Relaxed structures from a DFT study of the aqueous cleavage of the Si-C bond of Si(OSiH3)3-CH3 (a cluster model of a low-k organosilicate) by water (helped by ethylenediamine); 3 further explicit waters

They can include metastable forms and fragments. Learned potentials proposed many of the starting structures.

The reactants' complex (3 C, 28 H, 2 N, 7 O and 4 Si atoms, singlet), relaxed in B3LYP-D4 in a continuum of water:
44
pbc="F F F"
Si 0.186 3.131 -1.016
O -0.603 1.993 -0.103
Si -1.935 1.03 -0.197
O -1.407 -0.511 -0.251
Si -1.588 -2.048 -0.809
O -2.705 1.387 -1.593
Si -2.926 1.125 -3.203
C -3.022 1.325 1.25
O 0.929 1.157 2.21
N 3.222 0.204 1.07
C 3.294 0.416 -0.383
C 2.159 -0.265 -1.136
N 2.233 -1.733 -1.036
O 1.664 -2.932 1.356
O -2.648 -1.97 2.84
O 0.009 -1.346 2.905
H 0.557 2.554 -2.329
H -0.694 4.306 -1.221
H 1.4 3.524 -0.269
H -3.018 -2.313 -1.102
H -0.796 -2.213 -2.051
H -1.1 -2.992 0.216
H -2.496 -0.252 -3.548
H -4.363 1.298 -3.515
H -2.122 2.103 -3.974
H -3.902 0.662 1.214
H -3.374 2.369 1.267
H -2.476 1.128 2.186
H 0.401 1.504 1.468
H 1.778 0.817 1.777
H 3.32 -0.789 1.292
H 4.009 0.67 1.526
H 3.232 1.499 -0.574
H 4.258 0.072 -0.804
H 1.19 0.058 -0.726
H 2.199 0.076 -2.187
H 3.137 -2.058 -1.39
H 1.533 -2.154 -1.651
H 0.585 -1.917 2.342
H 2.507 -3.046 1.818
H 1.902 -2.469 0.487
H -3.108 -1.268 2.358
H -1.693 -1.709 2.815
H 0.272 -0.422 2.67

The products' complex (3 C, 28 H, 2 N, 7 O and 4 Si atoms, singlet), relaxed in B3LYP-D4 in a continuum of water:
44
pbc="F F F"
Si -1.667 1.696 1.98
O -0.366 1.308 1.035
Si -0.109 0.962 -0.573
O -1.564 0.408 -1.1
Si -2.387 -0.778 -1.878
O 0.14 2.408 -1.308
Si -0.59 3.748 -1.91
C 0.03 0.897 -4.435
O 1.092 -0.038 -0.773
N 1.441 -2.263 0.654
C 0.208 -3.091 0.759
C -0.925 -2.37 1.475
N -0.637 -2.139 2.897
O 1.948 -1.239 3.345
O 2.17 1.385 2.369
O 3.497 0.688 0.034
H -2.514 0.5 2.202
H -1.142 2.183 3.275
H -2.476 2.756 1.33
H -1.458 -1.831 -2.357
H -3.365 -1.381 -0.941
H -3.113 -0.196 -3.032
H -0.808 4.736 -0.823
H -1.899 3.404 -2.517
H 0.294 4.342 -2.939
H -0.974 1.232 -4.137
H 0.731 1.741 -4.362
H 0.001 0.529 -5.471
H 1.791 -1.971 1.589
H 0.361 0.091 -3.766
H 1.274 -1.369 0.078
H 2.192 -2.789 0.197
H -0.105 -3.342 -0.263
H 0.466 -4.025 1.28
H -1.102 -1.396 0.997
H -1.84 -2.968 1.32
H -1.365 -1.549 3.305
H -0.672 -3.025 3.407
H 2.022 -0.296 3.07
H 0.976 -1.464 3.278
H 1.279 1.432 1.969
H 2.755 1.209 1.593
H 3.81 1.428 -0.507
H 2.601 0.439 -0.347

An intermediate (3 C, 28 H, 2 N, 7 O and 4 Si atoms, singlet), relaxed in B3LYP-D4 in a continuum of water:
44
pbc="F F F"
Si 1.202 2.13 2.573
O 0.397 1.34 1.416
Si 0.055 1.345 -0.358
O -0.381 1.104 -2.087
Si 0.529 0.727 -3.383
O -1.495 0.735 0.025
Si -2.323 0.887 1.445
C 0.271 3.205 -0.504
O 1.358 0.288 -0.618
N 0.423 -2.322 -0.963
C 0.66 -3.274 0.159
C 0.019 -2.84 1.47
N 0.673 -1.688 2.101
O -2.932 1.855 -2.631
O -2.266 -1.49 -1.365
O 3.097 -0.696 1.356
H 1.363 1.248 3.761
H 0.478 3.354 3.021
H 2.56 2.56 2.136
H 0.882 -0.717 -3.447
H -0.258 1.041 -4.607
H 1.795 1.508 -3.448
H -2.285 2.268 1.981
H -3.735 0.563 1.112
H -1.884 -0.069 2.489
H -0.435 3.716 0.171
H 0.115 3.59 -1.522
H 1.284 3.498 -0.181
H 0.856 -1.379 -0.81
H 1.971 0.131 0.132
H 0.819 -2.689 -1.836
H -0.596 -2.154 -1.135
H 0.238 -4.241 -0.149
H 1.747 -3.388 0.273
H -1.062 -2.67 1.311
H 0.106 -3.701 2.15
H 0.272 -0.798 1.793
H 0.529 -1.719 3.111
H -3.448 1.635 -1.842
H -2.009 1.576 -2.403
H -2.044 -0.61 -0.973
H -2.468 -1.305 -2.295
H 2.287 -1.2 1.679
H 3.637 -1.352 0.891
